Relaxed structures: F-43m ZnS(111)A on P-3m1 La2O3(0001)

4 cells of ZnS(111)A on 4 of La2O3(0001), with [01-1] along [11-20]; the film is strained by +3.3% and +3.3% in the plane and −1.9% along its normal. The learned potential PET-MAD placed the film on the substrate, for up to three pairs of terminations. DFT then relaxed up to 6 Å on each side of the interface, with the rest of the substrate held and the rest of the film rigid, and the same atoms of each slab alone.

The strained slab of F-43m ZnS(111)A alone (32 S and 32 Zn atoms), relaxed in r2SCAN+rVV10:
64
Lattice="7.8482 0 0 -3.9241 6.7967 0 0 0 35.84" pbc="T T F"
Zn 1.953 1.265 6.846
Zn 0.111 4.462 6.842
Zn 3.803 4.466 6.845
S -0.088 2.218 6.925
S 3.994 2.219 6.927
S 1.954 5.753 6.928
S -1.969 5.663 6.959
Zn -0.018 2.254 9.249
Zn 3.929 2.253 9.25
Zn -1.968 5.66 9.34
Zn 1.955 5.671 9.252
S 1.955 3.392 10.008
S 5.879 3.392 10.007
S -0.005 6.791 10.007
S 3.916 6.791 10.007
Zn 1.956 3.392 12.334
Zn 5.88 3.392 12.334
Zn -0.006 6.791 12.334
Zn 3.918 6.791 12.334
S 1.956 1.127 13.041
S 5.88 1.127 13.041
S -0.006 4.525 13.041
S 3.918 4.525 13.041
Zn 1.956 1.127 15.374
Zn 5.88 1.127 15.374
Zn -0.006 4.525 15.374
Zn 3.918 4.525 15.374
S -0.006 2.26 16.081
S 3.918 2.26 16.081
S -1.968 5.658 16.081
S 1.956 5.658 16.081
Zn -0.006 2.26 18.414
Zn 3.918 2.26 18.414
Zn -1.968 5.658 18.414
Zn 1.956 5.658 18.414
S 1.956 3.392 19.122
S 5.88 3.392 19.122
S -0.006 6.791 19.122
S 3.918 6.791 19.122
Zn 1.956 3.392 21.454
Zn 5.88 3.392 21.454
Zn -0.006 6.791 21.454
Zn 3.918 6.791 21.454
S 1.956 1.127 22.162
S 5.88 1.127 22.162
S -0.006 4.525 22.162
S 3.918 4.525 22.162
Zn 1.972 1.139 24.494
Zn 5.86 1.14 24.493
Zn -0.009 4.528 24.488
Zn 3.915 4.507 24.494
S -0.007 2.257 25.139
S -1.977 5.664 25.141
S 1.958 5.663 25.135
S 3.916 2.261 25.342
Zn -0.009 2.088 27.446
Zn -2.126 5.746 27.447
Zn 2.106 5.754 27.442
Zn 3.913 2.262 27.735
S -1.887 3.445 28.275
S 1.867 3.449 28.268
S -0.01 6.689 28.279
S 3.916 6.794 28.362
Zn -0.011 4.527 28.998

The interface (24 La, 36 O, 32 S and 32 Zn atoms), relaxed in r2SCAN+rVV10:
124
Lattice="7.8482 0 0 -3.9241 6.7967 0 0 0 56" pbc="T T F"
O -0.001 2.262 7.48
O 3.923 2.262 7.48
O -1.963 5.66 7.48
O 1.961 5.66 7.48
La 1.959 1.127 8.108
La 5.883 1.127 8.108
La -0.003 4.525 8.108
La 3.921 4.525 8.108
O 0.003 0.007 9.643
O 3.927 0.007 9.643
O -1.959 3.405 9.643
O 1.965 3.405 9.643
La -0.003 2.263 11.137
La 3.921 2.263 11.137
La -1.965 5.662 11.137
La 1.959 5.662 11.137
O 1.964 1.134 11.811
O 5.888 1.134 11.811
O 0.002 4.532 11.811
O 3.926 4.532 11.811
O 0 2.266 13.576
O 3.924 2.266 13.576
O -1.962 5.664 13.576
O 1.962 5.664 13.576
La 1.962 1.133 14.235
La 5.886 1.133 14.235
La 0 4.531 14.235
La 3.924 4.531 14.235
O 0 0 15.725
O 3.924 0 15.725
O -1.962 3.398 15.725
O 1.962 3.398 15.725
La 0 2.266 17.216
La 3.924 2.266 17.216
La -1.962 5.664 17.216
La 1.962 5.664 17.216
O 1.962 1.133 17.874
O 5.886 1.133 17.874
O 0 4.531 17.874
O 3.924 4.531 17.874
O -1.96 5.652 19.531
O 3.934 2.257 19.736
O -0.006 2.256 19.766
O 1.964 5.678 19.787
La 1.972 1.042 20.348
La -0.069 4.561 20.336
La 3.996 4.553 20.337
La 5.88 1.149 20.369
O -1.97 3.721 21.804
O -3.536 6.616 21.923
O -0.374 6.611 21.894
O 1.999 3.345 22.011
O 5.887 1.017 22.763
La 0.067 2.18 23.261
La 3.898 2.204 23.32
La 1.983 5.557 23.256
La -1.947 5.548 23.496
O 0.205 4.592 24.261
O 3.756 4.573 24.289
O 1.969 1.143 24.366
S 5.946 2.762 25.056
Zn -0.065 4.364 26.229
Zn 3.948 4.43 26.269
Zn 1.971 1.097 26.364
Zn 5.909 1.241 26.76
S -1.958 5.635 27.017
S 1.954 5.704 26.985
S 0.171 2.244 27.311
S 3.791 2.262 27.272
Zn -1.947 5.662 29.402
Zn 1.974 5.702 29.368
Zn 0.075 2.279 29.598
Zn 3.882 2.282 29.569
S -1.948 3.404 30.174
S 1.982 3.485 30.228
S -3.903 6.783 30.17
S 0.006 6.79 30.165
Zn 0.015 0.018 32.518
Zn 3.939 0.018 32.518
Zn -1.947 3.416 32.518
Zn 1.977 3.416 32.518
S 1.977 1.151 33.225
S 5.901 1.151 33.225
S 0.015 4.549 33.225
S 3.939 4.549 33.225
Zn 1.977 1.151 35.558
Zn 5.901 1.151 35.558
Zn 0.015 4.549 35.558
Zn 3.939 4.549 35.558
S 0.015 2.283 36.266
S 3.939 2.283 36.266
S -1.947 5.682 36.266
S 1.977 5.682 36.266
Zn 0.015 2.283 38.599
Zn 3.939 2.283 38.599
Zn -1.947 5.682 38.599
Zn 1.977 5.682 38.599
S 0.015 0.018 39.306
S 3.939 0.018 39.306
S -1.947 3.416 39.306
S 1.977 3.416 39.306
Zn 0.015 0.018 41.639
Zn 3.939 0.018 41.639
Zn -1.947 3.416 41.639
Zn 1.977 3.416 41.639
S 1.977 1.151 42.346
S 5.901 1.151 42.346
S 0.015 4.549 42.346
S 3.939 4.549 42.346
Zn 1.973 1.133 44.686
Zn 5.897 1.15 44.662
Zn -0.004 4.56 44.686
Zn 3.954 4.56 44.685
S 0.024 2.292 45.393
S 3.922 2.293 45.395
S -1.949 5.684 45.364
S 1.976 5.666 45.395
Zn -0.419 2.041 47.657
Zn 4.36 2.042 47.659
Zn -1.954 5.689 47.72
Zn 1.971 6.179 47.658
S 0.034 0.008 48.525
S 3.908 0.009 48.525
S -1.953 3.452 48.521

The strained slab of F-43m ZnS(111)A alone (32 S and 32 Zn atoms), relaxed in r2SCAN+rVV10:
64
Lattice="7.8482 0 0 -3.9241 6.7967 0 0 0 38.4" pbc="T T F"
S -1.942 3.408 7.356
Zn 5.906 1.451 8.762
Zn -0.247 4.386 8.764
Zn 4.211 4.387 8.763
S 1.982 5.673 9.21
Zn 1.982 1.142 9.603
S 0.059 2.252 9.769
S 3.904 2.252 9.769
S -1.942 5.719 9.769
Zn 1.982 5.673 11.632
Zn 0.032 2.267 12.088
Zn 3.932 2.267 12.088
Zn -1.942 5.687 12.088
S -1.942 3.407 12.712
S 1.982 3.465 12.675
S 0.07 6.777 12.675
S 3.894 6.776 12.675
Zn 0.02 0.008 15.016
Zn 3.944 0.008 15.016
Zn -1.942 3.407 15.016
Zn 1.982 3.407 15.016
S 1.982 1.141 15.723
S 5.906 1.141 15.723
S 0.02 4.539 15.723
S 3.944 4.539 15.723
Zn 1.982 1.141 18.056
Zn 5.906 1.141 18.056
Zn 0.02 4.539 18.056
Zn 3.944 4.539 18.056
S 0.02 2.274 18.763
S 3.944 2.274 18.763
S -1.942 5.672 18.763
S 1.982 5.672 18.763
Zn 0.02 2.274 21.096
Zn 3.944 2.274 21.096
Zn -1.942 5.672 21.096
Zn 1.982 5.672 21.096
S 0.02 0.008 21.803
S 3.944 0.008 21.803
S -1.942 3.407 21.803
S 1.982 3.407 21.803
Zn 0.02 0.008 24.136
Zn 3.944 0.008 24.136
Zn -1.942 3.407 24.136
Zn 1.982 3.407 24.136
S 1.982 1.141 24.843
S 5.906 1.141 24.843
S 0.02 4.539 24.843
S 3.944 4.539 24.843
Zn 1.978 1.123 27.184
Zn 5.902 1.141 27.16
Zn 0.001 4.55 27.184
Zn 3.959 4.551 27.183
S 0.029 2.283 27.89
S 3.927 2.283 27.892
S -1.945 5.674 27.861
S 1.981 5.657 27.892
Zn -0.414 2.031 30.154
Zn 4.365 2.033 30.156
Zn -1.949 5.679 30.218
Zn 1.976 6.169 30.155
S -1.948 3.443 31.018
S -3.885 6.795 31.022
S -0.011 6.796 31.022
